Relaxed structures from a DFT study of randomly placed O atoms on C sites in WC (P-6m2); 11.8 per 100 lattice sites, or 24% of the C sites

They can include metastable forms, forms that only their symmetry keeps from distorting, and reference structures, such as a clean host or a free molecule. Many lattices were held, and may come from another functional. Learned potentials proposed many of the starting structures, and made any amorphous part.

A periodic cell (78 C, 24 O and 102 W atoms), relaxed in PBEsol with the lattice free:
204
Lattice="8.7305 0.0617 -8.6277 5.7734 10.0084 5.6312 7.1743 -7.5564 8.5791" pbc="T T T"
W 8.726 0.067 -5.758
W 10.116 2.564 -5.774
C 11.552 1.728 -4.358
O 10.107 4.253 -4.357
C 11.606 -3.299 -4.328
C 7.265 -0.787 -4.333
C 10.144 -0.782 -4.33
C 8.694 1.752 -4.337
W 13.019 2.54 -2.961
W 10.137 -2.466 -2.899
W 13.041 -2.481 -2.924
W 5.795 0.019 -2.927
W 8.691 0.039 -2.901
W 11.566 0.049 -2.939
W 7.249 2.535 -2.873
W 10.123 2.54 -2.895
W 11.6 5.051 -2.928
W 13.086 7.591 -2.947
C 13.053 4.229 -1.57
C 11.62 6.752 -1.613
C 13.077 9.249 -1.566
C 8.659 -3.303 -1.484
C 11.587 -3.293 -1.48
C 14.478 -3.302 -1.49
C 4.335 -0.888 -1.485
C 7.242 -0.826 -1.475
C 10.149 -0.8 -1.474
O 13.01 -0.801 -1.489
C 5.814 1.671 -1.475
C 8.684 1.687 -1.476
C 11.572 1.686 -1.512
C 14.458 1.695 -1.532
C 10.108 4.26 -1.503
C 14.511 6.746 -1.545
C 7.258 4.212 -1.429
W 13.054 2.562 -0.183
W 11.629 5.114 -0.212
W 14.513 5.069 -0.153
W 10.174 7.612 -0.221
W 11.576 -4.969 -0.062
W 14.474 -4.973 -0.058
W 10.126 -2.471 -0.052
W 15.887 -2.462 -0.057
W 2.893 -0.022 -0.083
W 5.801 -0.005 -0.076
W 14.47 0.047 -0.077
W 4.36 2.496 -0.065
W 7.235 2.484 -0.051
W 15.905 2.548 -0.127
W 10.135 2.552 -0.122
W 13.036 7.569 -0.135
W 15.943 7.562 -0.112
W 7.259 -2.473 -0.033
W 13.018 -2.481 -0.03
W 0.025 0.009 0.024
W 8.679 0.023 -0.042
W 11.546 0.04 -0.04
W 5.773 5.015 -0.037
W 8.694 4.967 0.039
O 10.438 4.224 1.137
O 13.072 4.246 1.141
O 11.626 1.863 1.173
C 10.132 9.246 1.237
C 17.346 -3.331 1.343
C 15.903 -0.783 1.318
C 14.44 1.744 1.312
O 17.372 1.706 1.298
C 15.924 4.217 1.307
C 11.537 6.717 1.276
C 14.471 6.716 1.302
C 13.032 -5.802 1.37
C 15.922 -5.83 1.378
C 8.66 -3.329 1.392
C 11.578 -3.308 1.379
C 14.444 -3.306 1.362
C 1.472 -0.823 1.447
O 4.322 -0.842 1.403
C 7.22 -0.841 1.413
C 10.139 -0.784 1.388
C 13.009 -0.785 1.375
O 2.889 1.624 1.406
C 5.753 1.637 1.396
C 8.701 1.717 1.384
C 4.322 4.147 1.395
O 5.776 -3.356 1.487
O 7.168 4.119 1.481
O 8.526 6.4 1.654
W 10.063 7.605 2.565
W 15.89 -2.453 2.713
W 17.319 -0.003 2.743
W 14.507 0.072 2.691
W 15.906 2.597 2.709
W 14.437 5.048 2.742
W 17.363 5.041 2.729
W 12.999 7.539 2.674
W 13.023 -7.481 2.801
W 8.656 -5 2.798
W 11.591 -4.982 2.777
W 14.453 -4.996 2.786
W 7.252 -2.537 2.84
W 10.113 -2.511 2.824
W 13 -2.477 2.755
W 5.752 -0.002 2.826
W 8.706 0.012 2.789
W 4.318 2.479 2.845
W 12.897 2.495 2.797
W 18.814 2.541 2.776
W 11.42 5.02 2.837
W 8.654 9.977 2.779
W 4.309 -2.529 2.928
W 11.536 -0.06 2.861
W 2.854 -0.028 2.923
W 7.194 2.435 2.865
W 10.038 2.497 2.931
W 5.714 4.98 2.863
W 7.155 7.443 2.889
W 8.6 4.827 2.951
C 17.355 1.719 4.119
O 14.492 1.76 4.052
C 15.886 4.226 4.131
C 18.808 4.202 4.139
C 12.999 -5.823 4.248
O 14.466 -3.314 4.188
C 15.872 -0.844 4.169
O 18.808 -0.836 4.177
C 11.548 1.616 4.233
C 20.247 1.692 4.173
C 4.274 4.158 4.246
C 12.947 4.165 4.159
C 7.221 9.154 4.206
O 10.085 -5.871 4.277
C 5.763 -3.368 4.285
C 8.652 -3.362 4.27
C 11.572 -3.348 4.254
C 4.307 -0.859 4.288
O 7.211 -0.851 4.28
C 10.111 -0.865 4.272
C 5.763 1.623 4.26
C 8.646 1.615 4.276
C 7.169 4.12 4.292
C 10.066 4.154 4.295
C 5.754 6.649 4.264
O 8.68 6.677 4.318
O 12.908 -0.937 4.389
O 11.541 6.573 4.468
W 17.364 0.079 5.522
W 15.943 2.568 5.539
W 14.404 -0.091 5.601
W 12.932 2.518 5.608
W 18.808 2.537 5.573
W 14.428 5.015 5.576
W 10.086 7.519 5.624
W 8.61 -5.075 5.698
W 5.759 -5.039 5.723
W 11.547 -5.029 5.69
W 7.165 -2.553 5.7
W 10.112 -2.526 5.658
W 15.842 -2.465 5.729
W 5.753 -0.004 5.688
W 8.667 -0.03 5.71
W 11.535 -0.026 5.728
W 7.197 2.463 5.693
W 10.101 2.46 5.698
W 11.55 4.908 5.683
W 5.755 4.993 5.673
W 8.648 4.966 5.723
W 7.215 7.514 5.707
W 12.951 -2.556 5.762
O 14.466 1.65 6.732
O 16.005 -0.597 6.827
C 17.361 1.706 6.949
C 15.91 4.217 6.98
C 10.069 -5.89 7.12
O 8.614 -3.376 7.141
C 11.522 -3.38 7.119
C 7.184 -0.873 7.111
C 10.098 -0.884 7.119
C 8.653 1.636 7.125
C 11.568 1.658 7.122
C 7.21 4.142 7.098
C 10.109 4.128 7.115
C 13.004 4.154 7.061
C 8.685 6.677 7.085
C 7.19 -5.864 7.152
C 13.037 -0.867 7.157
W 16.011 2.542 8.326
W 13.039 2.539 8.445
W 8.645 -0.057 8.506
W 11.55 -0.055 8.523
W 10.114 2.483 8.486
W 11.56 4.929 8.541
W 8.661 4.976 8.523
W 8.602 -5.069 8.563
W 10.087 -2.535 8.564
W 14.443 -0.228 8.662
O 14.611 1.731 9.458
C 10.1 4.111 9.938
C 13.004 4.07 9.929
C 10.09 -0.86 9.966
C 12.96 -0.896 10.017
O 11.538 1.602 10.015
W 10.065 -2.575 11.328
W 11.55 -0.056 11.409
W 12.967 2.454 11.44

A periodic cell (78 C, 24 O and 102 W atoms), relaxed in PBEsol with the lattice free:
204
Lattice="-5.7858 10.0217 -2.8624 -5.7632 0.0119 11.4445 10.1311 7.5279 5.7537" pbc="T T T"
W -5.749 10.013 -2.773
C -4.301 9.191 -1.395
W -4.294 7.519 0.006
W -1.423 7.514 0
W -5.764 10.026 0.041
W -2.872 10.008 0.024
W -1.429 12.565 -0.024
W -1.425 2.496 0.095
W -2.886 5.035 0.079
O 0.011 11.688 1.326
C 1.465 4.175 1.433
C 0.047 6.711 1.429
C -1.405 9.194 1.425
O 1.467 9.171 1.376
C -2.857 11.706 1.427
C 0.025 1.676 1.463
C -1.423 4.19 1.451
C -2.872 6.689 1.453
C -7.212 9.188 1.469
C -4.317 9.175 1.454
O 1.615 14.222 1.901
W -1.396 7.533 2.831
W -2.865 10.009 2.824
W -1.437 2.517 2.891
W 1.445 2.52 2.893
W -2.884 5.004 2.855
W 0.022 5.027 2.869
W 2.904 4.988 2.89
W 1.463 7.511 2.919
W 4.39 7.526 2.944
W -4.321 7.557 2.877
W -5.762 10.031 2.877
W 0.016 10.026 2.889
W 1.53 12.423 2.926
W 4.363 12.514 2.925
W -1.419 12.571 2.863
W 2.938 10.026 2.961
W 3.022 15.036 3.079
O -2.884 11.683 4.217
C -2.9 1.672 4.303
C 0.004 1.69 4.305
C -4.326 4.178 4.313
C -1.436 4.204 4.3
C 1.454 4.176 4.292
C 4.412 4.174 4.285
C -5.769 6.699 4.309
O -2.867 6.691 4.289
C 0.02 6.698 4.286
C 2.92 6.667 4.286
C 5.834 6.689 4.3
C -7.23 9.201 4.307
C -4.302 9.183 4.289
C -1.429 9.176 4.266
C 1.461 9.179 4.281
C 4.42 9.208 4.331
C -5.779 11.704 4.288
C 0.026 11.688 4.264
C 2.963 11.662 4.324
O 5.871 11.666 4.338
C -1.448 14.185 4.289
C 4.39 14.165 4.411
C 2.928 16.725 4.382
O 1.415 14.359 4.542
O 7.253 9.271 4.551
W 1.49 12.482 5.634
W -2.892 0.017 5.743
W -4.296 2.495 5.732
W -1.446 2.515 5.727
W 1.449 2.519 5.692
W -5.785 5.026 5.706
W -2.848 5.005 5.723
W 0.012 5.028 5.714
W 2.918 5.011 5.717
W 5.782 5.056 5.74
W -7.233 7.523 5.74
W -4.333 7.53 5.744
W -1.412 7.539 5.731
W 1.472 7.527 5.721
W 4.361 7.524 5.733
W -8.692 10.016 5.735
W -5.771 10.031 5.719
W -2.87 9.981 5.692
W 0.028 10.012 5.656
W 2.907 10.04 5.749
W -4.368 12.553 5.687
W -1.317 12.588 5.733
W -0.08 15.112 5.748
W 7.266 7.52 5.815
W 5.792 10.037 5.846
W 4.313 12.516 5.792
W 2.946 15.104 5.803
O -2.874 11.685 6.886
C -1.455 4.174 7.147
C 1.445 4.176 7.134
C -2.871 6.681 7.145
C 0.022 6.718 7.133
C -4.314 9.203 7.139
C -1.408 9.226 7.123
C -5.758 11.723 7.133
C -1.444 14.218 7.149
C -2.897 1.686 7.161
O -4.309 4.17 7.163
C -5.758 6.685 7.152
C 2.911 6.683 7.158
C 5.794 6.718 7.165
C -10.131 9.186 7.169
C -7.222 9.187 7.157
C 1.424 9.229 7.151
C 4.351 9.211 7.188
C 7.245 9.189 7.224
C 5.78 11.728 7.212
C 2.841 11.759 7.19
O 1.499 14.218 7.225
O 4.349 14.251 7.258
O -0.152 11.844 7.564
W 2.895 4.991 8.536
W -4.329 7.537 8.539
W 4.359 7.538 8.541
W -1.411 7.556 8.521
W 1.44 7.561 8.534
W -4.341 2.479 8.619
W -1.443 2.511 8.574
W -2.859 5.002 8.57
W 0.002 5.031 8.558
W -5.759 5.051 8.586
W -7.204 7.519 8.587
W 7.252 7.531 8.641
W -8.655 10.01 8.563
W -5.761 10.04 8.558
W -2.865 10.027 8.596
W -0.006 10.024 8.572
W 2.867 10.076 8.575
W 5.806 10.057 8.614
W -4.319 12.56 8.583
W 0.027 15.113 8.554
W 4.344 12.537 8.66
W 1.488 12.583 8.656
W 2.902 15.08 8.713
W -1.468 12.805 8.783
C -5.805 1.649 10.036
C -2.892 1.666 10.019
C -4.335 4.179 10.002
C -1.444 4.192 9.991
C 1.444 4.188 9.965
C -8.632 6.664 10.04
C -5.759 6.677 10.007
O -2.879 6.671 9.983
C -0.006 6.707 9.969
O 2.894 6.733 9.959
C 5.785 6.742 10.021
C -7.207 9.198 10.008
C -4.32 9.185 9.989
C -1.407 9.206 9.991
C 1.45 9.226 9.993
O 4.338 9.202 10.009
O -8.659 11.705 10.017
C -5.797 11.702 9.975
C -2.863 11.719 10.013
C 2.891 11.715 10.049
C -4.313 14.204 9.992
O -7.239 4.145 10.059
C 1.42 14.236 10.066
C -0.038 16.694 10.052
O 0.008 11.757 10.158
O -1.531 14.102 10.44
W -4.33 12.5 11.348
W -4.343 2.526 11.426
W -1.42 2.527 11.396
W -2.887 4.974 11.433
W -0.007 5.027 11.396
W 2.854 4.966 11.364
W -4.361 7.522 11.391
W -1.394 7.523 11.371
W 1.384 7.574 11.388
W -5.778 10.018 11.362
W -2.875 10.036 11.39
W 0.051 10.02 11.447
W -5.734 5.035 11.477
W 4.413 7.528 11.482
W 2.889 10.044 11.474
W 1.476 12.556 11.522
W -0.009 15.045 11.533
W -1.473 12.497 11.647
W -3.018 14.872 11.619
O 2.864 6.695 12.59
C -1.461 4.179 12.843
O -2.878 6.731 12.78
C -0.038 6.708 12.811
O -1.462 9.159 12.903
C 1.445 9.171 12.851
C 4.368 9.199 12.888
C -2.921 11.638 12.916
C 0.028 11.665 12.943
C 2.942 11.709 12.907
C 1.469 14.212 12.921
C -1.453 14.214 13.023
W -0.015 5.04 14.212
W 1.376 7.499 14.186
W 4.367 7.558 14.35
W 0.113 9.992 14.302
W 2.922 9.995 14.254
W 1.496 12.549 14.299
W 0.039 15.042 14.384
O 2.786 6.732 15.421

A periodic cell (78 C, 24 O and 102 W atoms), relaxed in PBEsol with the lattice free:
204
Lattice="-7.1899 7.5474 5.7287 -10.1338 -7.5271 -2.9782 1.526 -7.4595 11.4536" pbc="T T T"
O -10.158 -5.919 -1.716
C -7.263 -5.826 -1.45
W -10.117 -7.619 -0.268
W -8.688 -5.009 -0.028
W -5.792 -5.002 -0.002
W -11.786 -4.914 0.015
W -7.258 -2.533 -0.049
W -4.33 -2.498 -0.037
O -10.249 -6.026 0.921
C -8.728 -8.303 1.32
C -1.448 -0.84 1.329
C -7.249 -5.839 1.4
C -8.673 -3.358 1.401
C -11.578 -3.307 1.448
C -5.774 -3.315 1.403
C -2.876 -3.326 1.39
C -10.086 -0.844 1.427
O -7.207 -0.842 1.394
C -4.345 -0.813 1.352
O -14.259 -3.222 1.633
O -12.864 -5.705 1.653
O -12.879 -0.71 1.687
W -4.372 2.47 2.645
W -8.708 -9.999 2.668
W -10.138 -7.322 2.676
W -2.904 0.007 2.694
W -7.223 -7.497 2.804
W -5.758 -4.992 2.832
W -10.087 -2.466 2.824
W -7.173 -2.503 2.816
W -4.309 -2.478 2.814
W -1.426 -2.504 2.784
W -8.657 -0.004 2.834
W -5.714 0.044 2.835
W -14.457 0.073 2.792
W -7.167 2.512 2.758
W -8.602 -5.008 2.869
W -11.496 -4.904 2.933
W -12.911 -2.434 2.904
W -11.442 0.083 2.93
C -10.067 -10.826 4.138
C -11.476 -8.314 4.109
C -15.827 -0.785 4.145
C -12.983 -5.796 4.231
C -10.025 -5.807 4.247
C -14.403 -3.276 4.236
C -5.756 -3.31 4.247
C -2.844 -3.301 4.248
C -7.169 -0.796 4.248
C -4.249 -0.758 4.225
O -1.462 -0.752 4.208
C -5.681 1.774 4.243
O -7.142 4.185 4.195
O -8.54 -8.356 4.337
C -5.772 -8.391 4.261
C -7.192 -5.829 4.281
C -4.305 -5.829 4.27
C -11.502 -3.258 4.292
O -8.619 -3.304 4.284
C 0.016 -3.308 4.26
C -10.046 -0.781 4.305
C -11.492 1.727 4.325
O -8.601 1.719 4.28
C -10.052 4.204 4.275
O -12.91 -0.756 4.352
W -10.064 -7.474 5.593
W -14.45 -4.961 5.571
W -11.493 -4.968 5.636
W -15.869 -2.449 5.607
W -8.606 -10.019 5.678
W -7.155 -7.494 5.716
W -4.298 -7.521 5.662
W -8.622 -5.027 5.711
W -5.764 -4.972 5.659
W -2.832 -4.97 5.65
W -12.963 -2.478 5.715
W -4.284 -2.458 5.665
W -1.396 -2.478 5.693
W -10.109 -2.434 5.713
W -7.139 -2.436 5.676
W -8.604 0.018 5.728
W -14.439 0.059 5.695
W -5.728 0.06 5.669
W -2.839 0.065 5.735
W -7.142 2.547 5.735
W -10.067 2.56 5.744
W -8.621 5.048 5.689
W -5.701 -9.977 5.797
W -11.483 0.06 5.764
W -4.275 2.588 5.787
W -5.667 5.1 5.76
O -11.574 -8.319 6.862
C -8.574 -13.323 6.992
C -10.065 -10.838 7.015
C -10.112 -5.857 7.05
O -13.022 -5.831 6.992
C -14.436 -3.307 7.036
O -8.621 -3.267 6.973
C -7.171 -10.834 7.092
C -8.65 -8.348 7.075
C -5.732 -8.314 7.142
C -2.842 -8.302 7.123
C -7.203 -5.809 7.139
O -4.292 -5.814 7.116
C -1.395 -5.808 7.1
C -11.538 -3.326 7.118
C -5.731 -3.306 7.1
C -2.828 -3.316 7.09
C -12.976 -0.789 7.134
C -10.056 -0.815 7.145
C -7.167 -0.815 7.109
C -4.285 -0.794 7.088
C -11.506 1.72 7.145
C -8.601 1.703 7.118
C -5.734 1.724 7.116
C -7.152 4.225 7.101
W -13.071 -7.475 8.316
W -10.058 -12.49 8.388
W -11.514 -10.05 8.42
W -14.456 -5.008 8.374
W -11.548 -5.039 8.397
W -7.173 -12.457 8.521
W -8.633 -9.999 8.516
W -10.009 -7.478 8.451
W -7.203 -7.512 8.529
W -1.373 -7.472 8.518
W -2.819 -4.966 8.531
W 0.087 -4.974 8.53
W -5.749 -4.936 8.526
W -12.997 -2.47 8.497
W -4.282 -2.478 8.51
W -1.379 -2.485 8.495
W -5.737 0.034 8.525
W -2.851 0.01 8.459
W -5.744 -9.976 8.589
W -4.293 -7.489 8.561
W -8.749 -5.133 8.574
W -10.094 -2.473 8.588
W -7.18 -2.483 8.564
W -11.522 0.026 8.572
W -8.619 0.027 8.558
W -10.053 2.55 8.56
W -7.171 2.558 8.553
O -11.637 -8.264 9.494
O -14.469 -3.372 9.728
C -10.099 -10.871 9.877
C -4.299 -5.79 9.941
C -1.369 -5.794 9.934
C -5.745 -3.309 9.941
C -2.81 -3.299 9.929
C -4.294 -0.803 9.913
C -7.204 -10.833 9.993
C -4.27 -10.789 10.023
C -5.745 -8.309 9.993
C -2.823 -8.3 9.966
C -8.699 -8.238 10.014
O -7.232 -5.82 10.017
C -8.654 -3.357 9.967
C -10.074 -0.819 9.987
C -7.168 -0.807 9.955
C -8.601 1.72 9.977
C -5.734 1.71 9.963
O -11.503 -3.343 10.098
O -10.093 -5.714 10.335
O -12.679 -5.647 10.354
W -12.899 -7.62 11.116
W -11.548 -10.18 11.332
W -1.368 -7.488 11.325
W -2.849 -4.963 11.311
W -14.386 -4.929 11.333
W -4.27 -2.48 11.345
W -8.644 -9.956 11.405
W -7.207 -7.483 11.412
W -4.261 -7.459 11.36
W -5.71 -4.961 11.407
W -7.162 -2.463 11.398
W -5.716 0.046 11.378
W -8.596 0.056 11.41
W -7.156 2.564 11.407
W -8.596 -4.929 11.539
W -10.024 -2.434 11.47
W -10.044 -7.443 11.572
W -11.385 -4.874 11.655
C -14.231 -8.285 12.694
O -1.407 -5.843 12.662
C -4.27 -5.811 12.774
C -5.687 -3.292 12.803
C -2.82 -3.314 12.756
C -7.131 -0.775 12.83
C -4.254 -0.801 12.754
C -5.661 1.748 12.839
C -7.121 -5.803 12.862
C -11.456 -3.214 12.944
C -8.576 -3.248 12.875
C -9.988 -5.754 12.972
O -12.834 -5.677 13.033
W -4.212 -2.435 14.14
W -7.118 -2.427 14.244
W -5.645 0.07 14.248
W -8.548 -4.911 14.314
W -10.003 -2.411 14.309
W -11.428 -4.897 14.393
C -7.086 -0.779 15.674
W -5.626 0.049 17.068
